Relaxed structures from a DFT study of Si on Hf's site next to interstitial Cu in HfO2 (P21/c)

They can include metastable forms, forms that only their symmetry keeps from distorting, and reference structures, such as a clean host or a free molecule. Many lattices were held, and may come from another functional. Learned potentials proposed many of the starting structures, and made any amorphous part.

A supercell with the defect (1 Cu, 31 Hf, 64 O and 1 Si atoms, charge +3), relaxed in r2SCAN:
97
Lattice="1.7293 0 -10.4475 9.3624 0 5.2101 -5.1136 -10.3633 0.0068" pbc="T T T"
O -1.297 -8.756 -9.679
Hf 0.387 -2.407 -9.374
Hf -2.606 -10.138 -8.941
O -0.825 -6.146 -8.616
O 4.26 -1.011 -8.567
O 0.857 -4.034 -8.184
O 1.01 -9.065 -7.93
Cu 3.572 -2.499 -7.763
O 1.505 -1.357 -7.844
O 1.553 -6.542 -7.735
O -1.757 -9.52 -7.042
Hf 0.009 -5.379 -6.777
O 3.05 -3.969 -6.847
Hf 5.129 -5.406 -6.717
Hf 5.116 -0.103 -6.742
Hf 2.205 -7.96 -6.291
Hf 7.3 -2.8 -6.327
O 3.639 -1.8 -6.063
O -1.199 -6.908 -6.028
O 3.85 -6.775 -5.98
Si 2.226 -2.828 -5.616
O 0.841 -3.837 -5.41
O 0.635 -9.072 -5.332
O 5.692 -9.083 -5.337
O 5.661 -3.906 -5.346
O 6.111 -1.233 -5.175
O 1.09 -6.393 -5.098
O 6.221 -6.437 -5.127
O 1.294 -1.435 -5.142
O -2.167 -8.645 -4.417
O 2.934 -8.605 -4.412
O 7.962 -3.435 -4.438
O 2.947 -3.412 -4.244
Hf -0.466 -7.549 -4.144
Hf 4.651 -7.527 -4.119
Hf -0.473 -2.373 -4.125
Hf 4.768 -2.397 -4.052
Hf -3.324 -10.151 -3.707
Hf 1.777 -10.124 -3.693
Hf 6.888 -4.998 -3.688
Hf 1.739 -5.041 -3.615
O 3.536 -0.872 -3.468
O 8.552 -0.892 -3.454
O -1.636 -6.057 -3.399
O 3.474 -6.032 -3.362
O 0.195 -3.855 -2.762
O 0.198 -9.034 -2.719
O 5.289 -9.019 -2.732
O 5.326 -3.854 -2.69
O 0.684 -6.523 -2.485
O 5.779 -6.52 -2.49
O 0.69 -1.336 -2.542
O 5.836 -1.349 -2.513
O -2.597 -9.515 -1.835
O 2.527 -9.507 -1.813
O 7.643 -4.329 -1.807
O 2.479 -4.329 -1.678
Hf 9.379 -0.273 -1.592
Hf 4.247 -0.202 -1.557
Hf -0.905 -5.409 -1.521
Hf 4.224 -5.412 -1.487
Hf 1.344 -8.018 -1.087
Hf 6.444 -7.993 -1.079
Hf 6.509 -2.818 -1.104
Hf 1.315 -2.747 -1.127
O -2.093 -6.918 -0.802
O 3.042 -6.907 -0.767
O 3.077 -1.727 -0.772
O 8.221 -1.737 -0.797
O -0.165 -3.913 -0.176
O 4.885 -9.209 -0.103
O -0.235 -9.125 -0.105
O 4.904 -3.921 -0.096
O 0.25 -1.242 0.049
O 0.198 -6.45 0.103
O 5.348 -6.459 0.137
O 5.437 -1.244 0.075
O 2.054 -8.605 0.829
O 7.21 -3.479 0.802
Hf 3.982 -2.384 1.007
Hf -1.368 -7.599 1.072
Hf 3.758 -7.533 1.118
O 2.024 -3.354 1.056
Hf 0.914 -10.126 1.525
Hf 0.742 -5.031 1.484
Hf 6.024 -4.99 1.538
O 7.74 -0.854 1.785
O 2.553 -5.969 1.891
O 4.45 -9.023 2.496
O 4.429 -3.835 2.505
O 4.891 -6.502 2.745
O 4.905 -1.312 2.676
O 1.634 -9.459 3.417
O 6.737 -4.322 3.423
Hf 8.462 -0.205 3.676
Hf 5.574 -8.025 4.12
O 7.279 -1.722 4.379

A supercell with the defect (1 Cu, 31 Hf, 64 O and 1 Si atoms, charge +3), relaxed in HSE06:
97
Lattice="1.7293 0 -10.4475 9.3624 0 5.2101 -5.1136 -10.3633 0.0068" pbc="T T T"
O -1.287 -8.767 -9.698
Hf 0.381 -2.405 -9.375
Hf -2.601 -10.138 -8.945
O -0.834 -6.161 -8.597
O 4.255 -1.028 -8.546
O 0.854 -4.041 -8.194
O 1.02 -9.067 -7.938
O 1.488 -1.34 -7.857
O 1.544 -6.54 -7.727
Cu 3.568 -2.504 -7.748
O -1.743 -9.503 -7.063
Hf 0.005 -5.379 -6.777
O 3.032 -3.954 -6.849
Hf 5.121 -0.092 -6.751
Hf 5.135 -5.414 -6.712
Hf 2.215 -7.957 -6.29
Hf 7.302 -2.8 -6.328
O 3.621 -1.804 -6.068
O -1.211 -6.891 -6.008
O 3.849 -6.766 -5.964
Si 2.224 -2.836 -5.608
O 5.665 -3.902 -5.355
O 0.843 -3.844 -5.404
O 0.647 -9.067 -5.341
O 5.706 -9.084 -5.345
O 6.093 -1.231 -5.176
O 1.082 -6.395 -5.089
O 6.212 -6.436 -5.118
O 1.29 -1.451 -5.133
O 7.969 -3.452 -4.458
O -2.154 -8.662 -4.437
O 2.947 -8.621 -4.43
O 2.953 -3.425 -4.248
Hf -0.471 -7.547 -4.146
Hf 4.648 -7.526 -4.117
Hf -0.475 -2.375 -4.125
Hf 4.764 -2.398 -4.051
Hf -3.317 -10.151 -3.711
Hf 1.778 -10.121 -3.696
Hf 6.894 -4.998 -3.684
Hf 1.739 -5.044 -3.607
O 3.528 -0.886 -3.452
O -1.646 -6.073 -3.38
O 8.531 -0.911 -3.44
O 3.461 -6.052 -3.341
O 0.202 -3.855 -2.763
O 0.207 -9.036 -2.726
O 5.302 -9.019 -2.744
O 5.338 -3.854 -2.698
O 0.673 -6.519 -2.476
O 5.768 -6.517 -2.481
O 0.681 -1.336 -2.538
O 5.826 -1.349 -2.511
O -2.586 -9.501 -1.854
O 2.537 -9.488 -1.835
O 7.652 -4.314 -1.823
O 2.486 -4.316 -1.687
Hf 9.372 -0.271 -1.601
Hf 4.243 -0.203 -1.56
Hf -0.91 -5.41 -1.518
Hf 4.218 -5.413 -1.485
Hf 1.348 -8.018 -1.087
Hf 6.45 -7.996 -1.08
Hf 6.516 -2.816 -1.105
Hf 1.315 -2.744 -1.129
O -2.104 -6.903 -0.784
O 3.068 -1.717 -0.756
O 8.215 -1.72 -0.782
O 3.029 -6.889 -0.745
O -0.151 -3.914 -0.178
O 4.905 -9.217 -0.118
O -0.223 -9.123 -0.113
O 4.912 -3.916 -0.101
O 0.241 -1.245 0.048
O 5.335 -6.46 0.146
O 0.185 -6.45 0.113
O 5.429 -1.246 0.077
O 2.067 -8.623 0.81
O 7.223 -3.495 0.783
Hf 3.982 -2.384 1.004
Hf -1.376 -7.599 1.07
Hf 3.75 -7.527 1.123
O 2.021 -3.356 1.084
Hf 0.92 -10.127 1.522
Hf 0.737 -5.033 1.489
Hf 6.031 -4.988 1.538
O 7.731 -0.87 1.799
O 2.544 -5.981 1.912
O 4.462 -9.024 2.486
O 4.437 -3.836 2.5
O 4.899 -1.311 2.675
O 4.884 -6.501 2.754
O 1.644 -9.445 3.398
O 6.747 -4.306 3.406
Hf 8.458 -0.206 3.673
Hf 5.58 -8.03 4.119
O 7.267 -1.706 4.395

A supercell with the defect (1 Cu, 31 Hf, 64 O and 1 Si atoms, charge +3), relaxed in PBEsol:
97
Lattice="1.7293 0 -10.4475 9.3624 0 5.2101 -5.1136 -10.3633 0.0068" pbc="T T T"
O -1.298 -8.754 -9.676
Hf 0.389 -2.405 -9.372
Hf -2.609 -10.136 -8.94
O -0.828 -6.144 -8.617
O 4.263 -1.002 -8.58
O 0.853 -4.035 -8.181
O 1.011 -9.063 -7.928
Cu 3.58 -2.496 -7.772
O 1.507 -1.366 -7.834
O 1.551 -6.544 -7.739
O -1.757 -9.524 -7.043
O 3.058 -3.972 -6.857
Hf 0.007 -5.386 -6.778
Hf 5.132 -5.408 -6.716
Hf 5.119 -0.109 -6.743
Hf 2.203 -7.966 -6.292
Hf 7.299 -2.804 -6.326
O 3.652 -1.793 -6.064
O -1.201 -6.91 -6.028
O 3.848 -6.776 -5.98
Si 2.224 -2.821 -5.634
O 0.834 -3.84 -5.409
O 0.635 -9.074 -5.33
O 5.692 -9.085 -5.335
O 5.666 -3.908 -5.342
O 6.115 -1.232 -5.175
O 1.089 -6.392 -5.102
O 6.22 -6.437 -5.129
O 1.286 -1.423 -5.142
O -2.165 -8.645 -4.418
O 2.936 -8.605 -4.413
O 7.964 -3.432 -4.436
O 2.949 -3.411 -4.249
Hf -0.463 -7.545 -4.144
Hf 4.653 -7.523 -4.119
Hf -0.474 -2.369 -4.123
Hf 4.771 -2.394 -4.054
Hf -3.327 -10.145 -3.705
Hf 1.777 -10.12 -3.694
Hf 6.884 -4.992 -3.689
Hf 1.737 -5.033 -3.619
O 3.533 -0.872 -3.469
O 8.555 -0.889 -3.451
O -1.636 -6.056 -3.399
O 3.471 -6.032 -3.363
O 0.194 -3.852 -2.759
O 0.199 -9.033 -2.718
O 5.288 -9.019 -2.729
O 5.325 -3.854 -2.689
O 0.684 -6.523 -2.488
O 5.777 -6.521 -2.491
O 0.688 -1.335 -2.54
O 5.837 -1.349 -2.514
O -2.594 -9.516 -1.833
O 2.529 -9.507 -1.814
O 7.641 -4.333 -1.808
O 2.482 -4.327 -1.684
Hf 9.38 -0.276 -1.587
Hf 4.25 -0.207 -1.557
Hf -0.903 -5.414 -1.521
Hf 4.225 -5.417 -1.488
Hf 1.341 -8.021 -1.088
Hf 6.441 -7.999 -1.079
Hf 1.314 -2.75 -1.127
Hf 6.506 -2.823 -1.104
O -2.095 -6.92 -0.801
O 3.037 -6.904 -0.765
O 3.077 -1.729 -0.775
O 8.217 -1.738 -0.797
O -0.164 -3.915 -0.172
O 4.884 -9.204 -0.101
O -0.235 -9.125 -0.104
O 4.905 -3.923 -0.096
O 5.347 -6.458 0.135
O 0.197 -6.449 0.101
O 0.247 -1.244 0.052
O 5.437 -1.241 0.072
O 2.055 -8.605 0.827
O 7.21 -3.478 0.803
O 2.031 -3.356 1.044
Hf 3.985 -2.382 1.008
Hf -1.366 -7.594 1.072
Hf 3.759 -7.526 1.12
Hf 0.911 -10.122 1.525
Hf 0.739 -5.025 1.486
Hf 6.022 -4.987 1.538
O 7.738 -0.853 1.786
O 2.552 -5.969 1.892
O 4.451 -9.022 2.498
O 4.431 -3.836 2.506
O 4.892 -6.503 2.745
O 4.904 -1.313 2.676
O 1.636 -9.46 3.416
O 6.739 -4.324 3.424
Hf 8.464 -0.21 3.678
Hf 5.572 -8.03 4.122
O 7.278 -1.724 4.381

A supercell with the defect (1 Cu, 31 Hf, 64 O and 1 Si atoms, charge +3), relaxed in RPBE:
97
Lattice="1.7293 0 -10.4475 9.3624 0 5.2101 -5.1136 -10.3633 0.0068" pbc="T T T"
O -1.315 -8.738 -9.646
Hf 0.394 -2.412 -9.37
Hf -2.614 -10.141 -8.931
O -0.809 -6.118 -8.65
O 4.274 -0.991 -8.599
O 0.862 -4.027 -8.167
O 0.995 -9.06 -7.922
Cu 3.581 -2.502 -7.774
O 1.522 -1.39 -7.816
O 1.567 -6.549 -7.748
O -1.78 -9.552 -7.008
Hf 0.013 -5.379 -6.779
O 3.067 -3.993 -6.83
Hf 5.125 -5.4 -6.722
Hf 5.113 -0.112 -6.736
Hf 2.196 -7.964 -6.292
Hf 7.3 -2.798 -6.325
O -1.176 -6.943 -6.062
O 3.659 -1.791 -6.054
O 3.858 -6.793 -6.007
Si 2.223 -2.811 -5.631
O 0.829 -3.826 -5.413
O 0.621 -9.079 -5.32
O 5.672 -9.086 -5.327
O 5.651 -3.909 -5.336
O 1.294 -1.408 -5.15
O 6.135 -1.233 -5.179
O 1.102 -6.384 -5.113
O 6.234 -6.434 -5.137
O -2.191 -8.607 -4.38
O 2.909 -8.569 -4.377
O 7.941 -3.397 -4.398
O 2.928 -3.38 -4.225
Hf -0.461 -7.549 -4.144
Hf 4.653 -7.526 -4.12
Hf -0.474 -2.371 -4.125
Hf 4.772 -2.394 -4.054
Hf -3.329 -10.148 -3.702
Hf 1.781 -10.126 -3.691
Hf 6.881 -4.994 -3.691
Hf 1.738 -5.033 -3.625
O 3.555 -0.839 -3.496
O 8.594 -0.847 -3.489
O -1.61 -6.017 -3.437
O 3.497 -5.994 -3.399
O 0.181 -3.852 -2.758
O 0.187 -9.029 -2.712
O 5.273 -9.018 -2.717
O 5.311 -3.852 -2.681
O 0.699 -6.529 -2.498
O 5.793 -6.525 -2.5
O 5.856 -1.351 -2.52
O 0.702 -1.338 -2.547
O -2.617 -9.545 -1.802
O 2.508 -9.543 -1.778
O 7.621 -4.366 -1.771
O 2.462 -4.357 -1.66
Hf 9.386 -0.275 -1.579
Hf 4.252 -0.2 -1.559
Hf -0.901 -5.409 -1.526
Hf 4.227 -5.413 -1.492
Hf 1.341 -8.019 -1.088
Hf 6.441 -7.991 -1.076
Hf 1.317 -2.752 -1.13
Hf 6.505 -2.821 -1.104
O -2.071 -6.951 -0.836
O 3.063 -6.939 -0.801
O 3.095 -1.751 -0.805
O 8.236 -1.771 -0.829
O -0.181 -3.913 -0.17
O 4.863 -9.202 -0.088
O -0.25 -9.129 -0.096
O 4.894 -3.931 -0.094
O 5.363 -6.455 0.127
O 0.213 -6.449 0.088
O 0.265 -1.241 0.054
O 5.452 -1.236 0.065
O 7.18 -3.44 0.841
O 2.029 -8.57 0.862
O 2.037 -3.364 1.027
Hf 3.991 -2.383 1.001
Hf -1.362 -7.6 1.07
Hf 3.765 -7.538 1.114
Hf 0.911 -10.124 1.529
Hf 0.748 -5.032 1.478
Hf 6.018 -4.992 1.54
O 7.764 -0.817 1.753
O 2.569 -5.952 1.862
O 4.435 -9.019 2.508
O 4.416 -3.828 2.511
O 4.902 -6.504 2.736
O 4.92 -1.313 2.673
O 1.615 -9.49 3.452
O 6.712 -4.359 3.462
Hf 8.467 -0.207 3.68
Hf 5.568 -8.024 4.124
O 7.306 -1.759 4.346
